Relaxed surfaces of TlBiP2O8 (I-4)

Miller indices refer to the conventional cell with roughly a = 4.8 Å, c = 11.6 Å. A slab's termination, or an adsorbate's site, needn't be the most stable one. Unless it was free, the lattice is the bulk crystal's, which may come from another functional.

A (001) slab (2 Bi, 16 O, 4 P and 2 Tl atoms), relaxed in r2SCAN+rVV10 with the first 12 atoms held:
24
Lattice="4.8125 0 0 0 4.8125 0 0 0 24.8692" pbc="T T F"
O 1.148 1.817 10.115
O 3.665 2.995 10.115
Bi 2.406 0 10.969
P 0 2.406 10.969
O 4.223 1.259 11.822
O 0.589 3.554 11.822
O 1.776 1.257 13.047
O 3.037 3.556 13.047
Tl 0 0 13.877
P 2.406 2.406 13.877
O 3.556 1.776 14.707
O 1.257 3.037 14.707
O 0.751 1.075 7.132
O 4.061 3.738 7.132
P 0 0 7.953
Tl 2.406 2.406 8.088
O 3.71 0.695 8.836
O 1.102 4.117 8.836
O 1.275 0.651 15.859
O 3.538 4.162 15.859
Bi 0 2.406 16.696
P 2.406 0 16.75
O 3.058 1.097 17.577
O 1.755 3.716 17.577

A (100) slab (5 Bi, 40 O, 10 P and 5 Tl atoms), relaxed in r2SCAN+rVV10:
60
Lattice="4.8125 0 0 0 11.6347 0 0 0 26.3844" pbc="T T F"
O 1.972 9.286 7.191
O 3.41 7.28 7.27
O 0.016 6.914 7.498
Tl 0.539 11.208 7.579
O 4.022 4.514 7.827
P 2.803 8.538 8.175
P 4.754 5.637 8.506
Bi 2.411 2.982 8.616
O 4.019 9.339 8.678
O 1.399 5.207 8.832
O 2.007 7.965 9.372
O 2.925 0.994 9.55
O 0.501 2.325 9.575
O 4.174 6.278 9.773
O 1.467 10.71 10.019
O 3.42 3.709 10.363
P 2.449 0.065 10.677
Bi 0.162 8.992 10.696
P 4.74 2.984 10.834
Tl 2.326 6.061 10.877
O 3.696 10.943 11.256
O 1.002 3.918 11.408
O 1.781 0.837 11.852
O 4.238 2.072 11.968
O 2.971 8.095 12.017
O 0.631 6.772 12.087
O 3.649 5.076 12.571
O 1.26 9.792 12.624
Tl 0 0.077 13.192
Bi 2.406 3.011 13.192
P 0 5.89 13.192
P 2.406 8.915 13.192
O 1.163 5.076 13.813
O 3.553 9.792 13.76
O 4.181 6.772 14.298
O 0.574 2.072 14.417
O 1.841 8.095 14.367
O 3.032 0.837 14.532
O 3.811 3.918 14.977
O 1.117 10.943 15.128
Tl 2.487 6.061 15.508
P 0.072 2.984 15.55
P 2.363 0.065 15.708
Bi 4.65 8.992 15.688
O 1.392 3.709 16.021
O 3.345 10.71 16.366
O 0.639 6.278 16.611
O 1.888 0.994 16.835
O 4.311 2.325 16.81
O 2.806 7.965 17.012
O 3.414 5.207 17.552
O 0.794 9.339 17.707
Bi 2.401 2.982 17.768
P 0.058 5.637 17.878
P 2.01 8.538 18.209
O 0.791 4.514 18.558
Tl 4.274 11.208 18.805
O 4.796 6.914 18.886
O 1.403 7.28 19.115
O 2.841 9.286 19.193

A (112) slab (4 Bi, 32 O, 8 P and 4 Tl atoms), relaxed in r2SCAN+rVV10 with the first 20 atoms held:
48
Lattice="6.8059 0 0 0 6.7396 0 0 0 26.2683" pbc="T T F"
O 1.306 1.29 11.044
O 0.473 5.737 11.583
Tl 0 3.303 11.673
P 3.403 3.303 11.673
P 1.701 6.673 11.673
Bi 5.104 6.673 11.673
O 4.662 4.205 11.775
O 3.77 1.951 12.34
O 2.144 3.834 12.409
O 6.439 1.504 13.105
O 2.097 0.05 13.164
O 6.333 4.418 13.838
O 4.709 6.311 13.981
O 3.876 4.019 14.52
P 0 1.585 14.61
Tl 3.403 1.585 14.61
Bi 1.701 4.955 14.61
P 5.104 4.955 14.61
O 1.259 2.487 14.712
O 0.367 0.233 15.278
O 1.274 3.342 7.328
O 6.469 1.069 7.967
O 4.401 2.576 7.957
O 6.134 4.995 8.09
P 0.688 4.356 8.318
O 4.118 0.192 8.467
O 1.77 5.459 8.508
P 5.121 1.377 8.62
Tl 3.942 4.688 8.64
Bi 1.652 1.535 8.712
O 0.546 3.4 9.585
O 5.385 1.603 10.14
O 3.104 3.18 10.174
O 2.929 6.166 10.909
O 5.595 2.123 15.371
O 5.402 5.076 16.109
O 3.184 0.139 16.179
O 2.12 4.215 16.819
Tl 0.134 0.867 17.572
P 3.483 0.512 17.676
O 4.718 1.443 17.798
Bi 4.209 4.014 17.812
O 0.071 3.109 17.968
P 1.189 4.187 18.137
O 2.253 1.248 18.195
O 0.412 5.517 18.281
O 3.83 5.997 18.465
O 2.218 3.905 19.205

A (001) slab (3 Bi, 24 O, 6 P and 3 Tl atoms), relaxed in r2SCAN+rVV10 with the first 16 atoms held:
36
Lattice="4.8125 0 0 0 4.8125 0 0 0 30.6866" pbc="T T F"
O 4.223 1.259 11.822
O 0.589 3.554 11.822
O 1.776 1.257 13.047
O 3.037 3.556 13.047
Tl 0 0 13.877
P 2.406 2.406 13.877
O 3.556 1.776 14.707
O 1.257 3.037 14.707
O 1.259 0.589 15.933
O 3.554 4.223 15.933
P 2.406 0 16.786
Bi 0 2.406 16.786
O 2.995 1.148 17.639
O 1.817 3.665 17.639
O 0.63 1.15 18.865
O 4.182 3.663 18.865
O 0.757 1.071 7.131
O 4.056 3.741 7.131
P 0 0 7.951
Tl 2.406 2.406 8.093
O 3.715 0.701 8.836
O 1.098 4.112 8.836
O 1.15 1.807 10.129
O 3.662 3.006 10.129
Bi 2.406 0 10.962
P 0 2.406 10.969
P 0 0 19.694
Tl 2.406 2.406 19.689
O 3.647 0.628 20.516
O 1.166 4.185 20.516
O 1.128 1.753 21.67
O 3.684 3.06 21.67
Bi 2.406 0 22.51
P 0 2.406 22.564
O 4.158 1.311 23.39
O 0.654 3.501 23.39
